Relaxed crystal structures

Fe(OH)Cl (Pc), relaxed in r2SCAN+rVV10:
{"group": "Pc", "cell": {"a": 5.121, "b": 3.375, "c": 5.859, "beta": 90.29}, "sites": [["Fe", "2a", 0, 0.2479, 0], ["O", "2a", 0.1599, 0.2343, 0.6591], ["H", "2a", 0.3492, 0.2369, 0.6532], ["Cl", "2a", 0.6916, 0.2648, 0.3332]]}

Fe(OH)Cl (C2/m), relaxed in r2SCAN+rVV10:
{"group": "C2/m", "cell": {"a": 11.22, "b": 3.42, "c": 5.787, "beta": 109.81}, "sites": [["Fe", "4i", 0.24, 0, 0.7667], ["O", "4i", 0.3385, 0, 0.1531], ["H", "4i", 0.4303, 0, 0.2111], ["Cl", "4i", 0.1118, 0, 0.3237]]}

Fe2(OH)3Cl (Pm), relaxed in r2SCAN+rVV10:
{"group": "Pm", "cell": {"a": 5.628, "b": 3.291, "c": 5.237, "beta": 89}, "sites": [["Fe", "1a", 0, 0, 0], ["Fe", "1b", 0.5148, 0.5, 0.0035], ["Cl", "1a", 0.3343, 0, 0.3189], ["O", "1b", 0.1858, 0.5, 0.8378], ["H", "1b", 0.2077, 0.5, 0.654], ["O", "1a", 0.6737, 0, 0.8068], ["H", "1a", 0.6451, 0, 0.6255], ["O", "1b", 0.8347, 0.5, 0.1891], ["H", "1b", 0.8393, 0.5, 0.3729]]}

MgFe(OH)4 (P-3m1), relaxed in r2SCAN+rVV10:
{"group": "P-3m1", "cell": {"a": 3.191, "c": 9.072}, "sites": [["Fe", "1a", 0, 0, 0], ["Mg", "1b", 0, 0, 0.5], ["O", "2d", "1/3", "2/3", 0.1138], ["H", "2d", "1/3", "2/3", 0.22], ["O", "2d", "1/3", "2/3", 0.6128], ["H", "2d", "1/3", "2/3", 0.7189]]}

Fe3(OH)Cl5 (P31m), relaxed in r2SCAN+rVV10:
{"group": "P31m", "cell": {"a": 5.96, "c": 5.859}, "sites": [["Fe", "3c", 0.3253, 0, 0], ["O", "1a", 0, 0, 0.1469], ["H", "1a", 0, 0, 0.3124], ["Cl", "2b", "1/3", "2/3", 0.2427], ["Cl", "3c", 0.6582, 0, 0.7529]]}

Fe3(OH)Cl5 (Cm), relaxed in r2SCAN+rVV10:
{"group": "Cm", "cell": {"a": 5.971, "b": 10.321, "c": 6.189, "beta": 109.32}, "sites": [["Fe", "2a", 0.3253, 0, 0], ["Fe", "4b", 0.8361, 0.1628, -0.0053], ["O", "2a", 0.0482, 0, 0.1425], ["H", "2a", 0.1031, 0, 0.3086], ["Cl", "4b", 0.0842, 0.3329, 0.24], ["Cl", "2a", 0.5673, 0, 0.7484], ["Cl", "4b", 0.5874, 0.3291, 0.7491]]}

Fe3OCl5 (Cm), relaxed in r2SCAN+rVV10:
{"group": "Cm", "cell": {"a": 5.971, "b": 10.332, "c": 6.151, "beta": 109.79}, "sites": [["Fe", "2a", 0.315, 0, 0], ["Fe", "4b", 0.8635, 0.1492, 0.0029], ["O", "2a", 0.0531, 0, 0.1176], ["Cl", "4b", 0.0944, 0.3338, 0.2312], ["Cl", "2a", 0.566, 0, 0.7439], ["Cl", "4b", 0.601, 0.3231, 0.7487]]}

Fe2(OH)3Br (Pm), relaxed in r2SCAN+rVV10:
{"group": "Pm", "cell": {"a": 5.576, "b": 3.378, "c": 5.615, "beta": 87.96}, "sites": [["Fe", "1a", 0, 0, 0], ["Fe", "1b", 0.5149, 0.5, -0.0011], ["Br", "1a", 0.3293, 0, 0.3361], ["O", "1b", 0.1895, 0.5, 0.8514], ["H", "1b", 0.2114, 0.5, 0.6792], ["O", "1a", 0.6747, 0, 0.8202], ["H", "1a", 0.6626, 0, 0.6491], ["O", "1b", 0.8322, 0.5, 0.1674], ["H", "1b", 0.8288, 0.5, 0.339]]}

CoFe(OH)4 (C2/m), relaxed in r2SCAN+rVV10:
{"group": "C2/m", "cell": {"a": 10.504, "b": 3.218, "c": 5.511, "beta": 121.52}, "sites": [["Fe", "2a", 0, 0, 0], ["Co", "2d", 0, 0.5, 0.5], ["O", "4i", 0.1154, 0, 0.7786], ["H", "4i", 0.2231, 0, 0.8921], ["O", "4i", 0.6133, 0, 0.2829], ["H", "4i", 0.7211, 0, 0.3879]]}
